Relaxed structures: amorphous Nb0.6Ge0.4O2.3 on 4H-SiC

The learned potential PET-MAD made the insulator by melting and quenching. DFT then relaxed each cell, the stacks only partly.

A periodic stack with two interfaces, and hydrogen caps where the channel is cut (C120Ge12H24Nb18O81Si120), relaxed in r2SCAN:
375
Lattice="9.2284 5.328 0 -9.2284 5.328 0 0 0 48.6067" pbc="T T T"
Si -1.577 2.694 0.037
Si -6.152 5.331 0.026
Si -0.043 5.331 0.01
Si 3.068 5.35 0.002
Si 1.553 7.987 0.025
Si 0.005 10.604 0.004
Si -3.083 5.354 0.053
C 3.061 1.802 0.533
C -0.022 1.763 0.566
C -4.619 4.433 0.601
C 1.52 4.431 0.558
C 7.676 4.444 0.619
C 4.609 4.463 0.612
C -0.019 7.122 0.579
C 6.14 7.094 0.617
C -7.678 4.436 0.663
C -1.555 4.449 0.682
C -3.092 7.11 0.67
C 3.074 7.108 0.659
Si -0.002 1.772 2.486
Si 3.072 1.785 2.475
Si -4.616 4.436 2.506
Si -1.541 4.442 2.535
Si 1.536 4.433 2.483
Si 4.616 4.446 2.5
Si 7.686 4.441 2.504
Si -3.078 7.106 2.522
Si -0.006 7.108 2.493
Si 3.078 7.105 2.522
Si 6.148 7.096 2.508
Si 1.541 9.765 2.527
C -1.538 0.888 3.142
C 1.538 0.888 3.142
C -6.152 3.552 3.142
C -3.076 3.552 3.142
C 0 3.552 3.142
C 3.076 3.552 3.142
C 6.152 3.552 3.142
C -4.614 6.216 3.142
C -1.538 6.216 3.142
C 1.538 6.216 3.142
C 4.614 6.216 3.142
C 0 8.88 3.142
Si -1.538 0.888 5.036
Si 1.538 0.888 5.036
Si -6.152 3.552 5.036
Si -3.076 3.552 5.036
Si 0 3.552 5.036
Si 3.076 3.552 5.036
Si 6.152 3.552 5.036
Si -4.614 6.216 5.036
Si -1.538 6.216 5.036
Si 1.538 6.216 5.036
Si 4.614 6.216 5.036
Si 0 8.88 5.036
C -3.076 1.776 5.666
C 0 1.776 5.666
C 3.076 1.776 5.666
C -7.69 4.44 5.666
C -4.614 4.44 5.666
C -1.538 4.44 5.666
C 1.538 4.44 5.666
C 4.614 4.44 5.666
C 7.69 4.44 5.666
C -3.076 7.104 5.666
C 0 7.104 5.666
C 3.076 7.104 5.666
Si -3.076 1.776 7.554
Si 0 1.776 7.554
Si 3.076 1.776 7.554
Si -7.69 4.44 7.554
Si -4.614 4.44 7.554
Si -1.538 4.44 7.554
Si 1.538 4.44 7.554
Si 4.614 4.44 7.554
Si 7.69 4.44 7.554
Si -3.076 7.104 7.554
Si 0 7.104 7.554
Si 3.076 7.104 7.554
C 0 0 8.178
C -4.614 2.664 8.178
C -1.538 2.664 8.178
C 1.538 2.664 8.178
C 4.614 2.664 8.178
C -6.152 5.328 8.178
C -3.076 5.328 8.178
C 0 5.328 8.178
C 3.076 5.328 8.178
C 6.152 5.328 8.178
C -1.538 7.992 8.178
C 1.538 7.992 8.178
Si 0 0 10.071
Si -4.614 2.664 10.071
Si -1.538 2.664 10.071
Si 1.538 2.664 10.071
Si 4.614 2.664 10.071
Si -6.152 5.328 10.071
Si -3.076 5.328 10.071
Si 0 5.328 10.071
Si 3.076 5.328 10.071
Si 6.152 5.328 10.071
Si -1.538 7.992 10.071
Si 1.538 7.992 10.071
C -3.076 1.776 10.702
C 0 1.776 10.702
C 3.076 1.776 10.702
C -7.69 4.44 10.702
C -4.614 4.44 10.702
C -1.538 4.44 10.702
C 1.538 4.44 10.702
C 4.614 4.44 10.702
C 7.69 4.44 10.702
C -3.076 7.104 10.702
C 0 7.104 10.702
C 3.076 7.104 10.702
H -3.076 1.776 11.772
H 0 1.776 11.772
H 3.076 1.776 11.772
H -7.69 4.44 11.772
H -4.614 4.44 11.772
H -1.538 4.44 11.772
H 1.538 4.44 11.772
H 4.614 4.44 11.772
H 7.69 4.44 11.772
H -3.076 7.104 11.772
H 0 7.104 11.772
H 3.076 7.104 11.772
H -3.076 1.776 15.632
H 0 1.776 15.632
H 3.076 1.776 15.632
H -7.69 4.44 15.632
H -4.614 4.44 15.632
H -1.538 4.44 15.632
H 1.538 4.44 15.632
H 4.614 4.44 15.632
H 7.69 4.44 15.632
H -3.076 7.104 15.632
H 0 7.104 15.632
H 3.076 7.104 15.632
C -3.076 1.776 16.702
C 0 1.776 16.702
C 3.076 1.776 16.702
C -7.69 4.44 16.702
C -4.614 4.44 16.702
C -1.538 4.44 16.702
C 1.538 4.44 16.702
C 4.614 4.44 16.702
C 7.69 4.44 16.702
C -3.076 7.104 16.702
C 0 7.104 16.702
C 3.076 7.104 16.702
Si 0 0 17.333
Si -4.614 2.664 17.333
Si -1.538 2.664 17.333
Si 1.538 2.664 17.333
Si 4.614 2.664 17.333
Si -6.152 5.328 17.333
Si -3.076 5.328 17.333
Si 0 5.328 17.333
Si 3.076 5.328 17.333
Si 6.152 5.328 17.333
Si -1.538 7.992 17.333
Si 1.538 7.992 17.333
C 0 0 19.227
C -4.614 2.664 19.227
C -1.538 2.664 19.227
C 1.538 2.664 19.227
C 4.614 2.664 19.227
C -6.152 5.328 19.227
C -3.076 5.328 19.227
C 0 5.328 19.227
C 3.076 5.328 19.227
C 6.152 5.328 19.227
C -1.538 7.992 19.227
C 1.538 7.992 19.227
Si -3.076 1.776 19.85
Si 0 1.776 19.85
Si 3.076 1.776 19.85
Si -7.69 4.44 19.85
Si -4.614 4.44 19.85
Si -1.538 4.44 19.85
Si 1.538 4.44 19.85
Si 4.614 4.44 19.85
Si 7.69 4.44 19.85
Si -3.076 7.104 19.85
Si 0 7.104 19.85
Si 3.076 7.104 19.85
C -3.076 1.776 21.738
C 0 1.776 21.738
C 3.076 1.776 21.738
C -7.69 4.44 21.738
C -4.614 4.44 21.738
C -1.538 4.44 21.738
C 1.538 4.44 21.738
C 4.614 4.44 21.738
C 7.69 4.44 21.738
C -3.076 7.104 21.738
C 0 7.104 21.738
C 3.076 7.104 21.738
Si -1.538 0.888 22.369
Si 1.538 0.888 22.369
Si -6.152 3.552 22.369
Si -3.076 3.552 22.369
Si 0 3.552 22.369
Si 3.076 3.552 22.369
Si 6.152 3.552 22.369
Si -4.614 6.216 22.369
Si -1.538 6.216 22.369
Si 1.538 6.216 22.369
Si 4.614 6.216 22.369
Si 0 8.88 22.369
C -1.538 0.888 24.262
C 1.538 0.888 24.262
C -6.152 3.552 24.262
C -3.076 3.552 24.262
C 0 3.552 24.262
C 3.076 3.552 24.262
C 6.152 3.552 24.262
C -4.614 6.216 24.262
C -1.538 6.216 24.262
C 1.538 6.216 24.262
C 4.614 6.216 24.262
C 0 8.88 24.262
Si 0.006 1.78 24.887
Si 3.079 1.777 24.893
Si -4.617 4.43 24.895
Si -1.531 4.428 24.875
Si 1.54 4.444 24.884
Si 4.607 4.443 24.902
Si -3.075 7.1 24.886
Si 0.001 7.1 24.911
Si 3.074 7.101 24.9
Si 6.155 7.1 24.913
Si -1.54 9.765 24.885
Si 1.541 9.764 24.869
C -1.521 4.402 26.746
C 1.545 9.759 26.734
C 0.032 1.777 26.779
C -4.617 4.41 26.803
C 4.596 4.441 26.805
C 1.544 4.454 26.764
C -6.139 7.101 26.801
C -3.071 7.08 26.775
C 3.066 7.099 26.798
C 6.167 7.087 26.845
C -1.537 9.757 26.774
C 0.004 7.086 26.862
Si -9.21 5.32 27.331
Si -3.057 5.281 27.338
Si -1.497 2.638 27.443
Si 1.571 2.698 27.4
Si -6.154 5.32 27.385
Si -0.006 5.275 27.402
Si 6.149 5.299 27.421
Si -4.605 7.979 27.406
Si -1.545 7.98 27.416
Si 1.547 8.016 27.418
Si 3.052 5.338 27.46
Si 4.608 7.951 27.451
O 1.641 2.932 29.026
O -2.903 5.077 28.951
O -9.091 5.298 28.97
O -6.223 5.316 29.015
O -1.338 2.608 29.09
O -0.059 5.074 29.069
O 6.144 5.135 29.082
O 2.898 5.426 29.127
O 4.516 7.771 29.086
O -4.492 8.029 29.053
O -1.673 8.028 29.075
O 1.614 8.193 29.083
Ge -3.098 8.834 29.765
Ge -7.405 4.477 30
Nb -1.71 4.696 30.371
Nb -0.359 1.306 30.503
Nb 1.481 4.278 30.461
Nb 3.387 7.164 30.548
O -8.137 5.505 31.186
O 2.828 8.835 31.154
O 0.493 2.877 31.297
O -2.654 5.995 31.321
O 1.944 6.057 31.304
O 7.625 5.933 31.424
O -2.235 3.26 31.469
O -0.16 5.174 31.484
O -3.153 8.726 31.505
O 3.038 3.608 31.574
O 4.331 6.917 32.09
Ge -2.39 7.398 32.341
O -0.663 7.566 32.455
Nb 0.574 6.26 33.131
Ge -2.397 3.352 33.217
Ge 2.913 3.74 33.269
O -4.095 3.767 33.39
O 1.998 7.462 33.556
O 1.544 4.611 33.745
O -1.434 4.702 33.76
O -2.996 6.962 33.938
Nb 3.806 7.867 33.944
O -1.978 1.843 34.006
O 3.85 3.039 34.463
O 6.341 4.312 34.65
O 4.624 6.458 34.79
O -0.157 6.44 34.865
Ge 6.373 6.015 34.983
Ge -1.86 5.955 35.059
O -5.59 3.676 35.525
Nb -3.777 8.239 35.752
O -2.782 4.706 35.993
O -2.275 7.296 36.255
O -4.819 6.558 36.444
O 6.844 6.305 36.626
Nb -4.515 4.754 36.681
O 5.265 4.098 37.165
Ge 6.113 5.46 38.006
O -4.456 4.041 38.37
O 5.057 6.591 38.754
O 7.322 4.756 39.03
O -0.122 3.571 39.748
Nb -4.035 2.821 39.981
O 0.825 8.303 40.009
O 0.207 0.931 40.462
Ge 7.846 5.484 40.558
O -2.356 1.652 40.708
O -2.85 3.97 40.737
O 3.639 8.182 40.909
Nb -0.923 3.178 41.188
Nb 1.608 8.187 41.516
Ge 1.38 1.022 41.905
O 2.959 1.719 41.917
O 7.634 4.618 41.995
O 4.016 4.471 42.097
O 1.593 6.329 42.08
O -7.659 4.636 42.22
O -0.661 4.779 42.184
O -3.238 7.718 42.53
O 0.255 2.208 42.643
O -0.219 7.776 42.777
Nb 4.152 3.035 43.002
Ge -1.824 8.569 43.087
Nb 0.267 5.897 43.379
O 2.358 3.039 44.2
O -1.392 6.322 44.52
O 4.932 3.641 44.64
O -7.88 5.901 44.638
O -0.124 4.134 44.652
O 1.716 6.068 44.667
O 4.728 6.627 44.725
O -1.767 9.207 44.697
O -1.259 1.544 44.834
O -2.868 3.704 44.845
O 2.593 8.632 44.772
Nb 0.843 2.489 44.933
Nb -2.843 1.962 45.556
Nb 3.088 6.906 45.633
Nb -1.672 4.965 45.742
Nb -7.533 4.566 45.865
Ge 6.148 3.609 45.971
O 1.288 2.603 46.82
O 6.212 5.32 46.87
O 4.622 7.834 46.945
O 4.822 2.819 46.977
O -1.747 2.855 47.02
O -6.213 5.272 46.966
O -0.249 5.301 47.001
O -3.004 5.406 47.02
O 3.068 5.541 46.983
O 1.725 8.033 46.986
O -1.775 8.085 46.961
O 0.189 10.374 46.994
Si 1.487 2.658 48.477
Si 4.643 2.692 48.574
Si 6.153 5.33 48.57
Si -1.593 8.005 48.572
Si 4.604 7.973 48.584
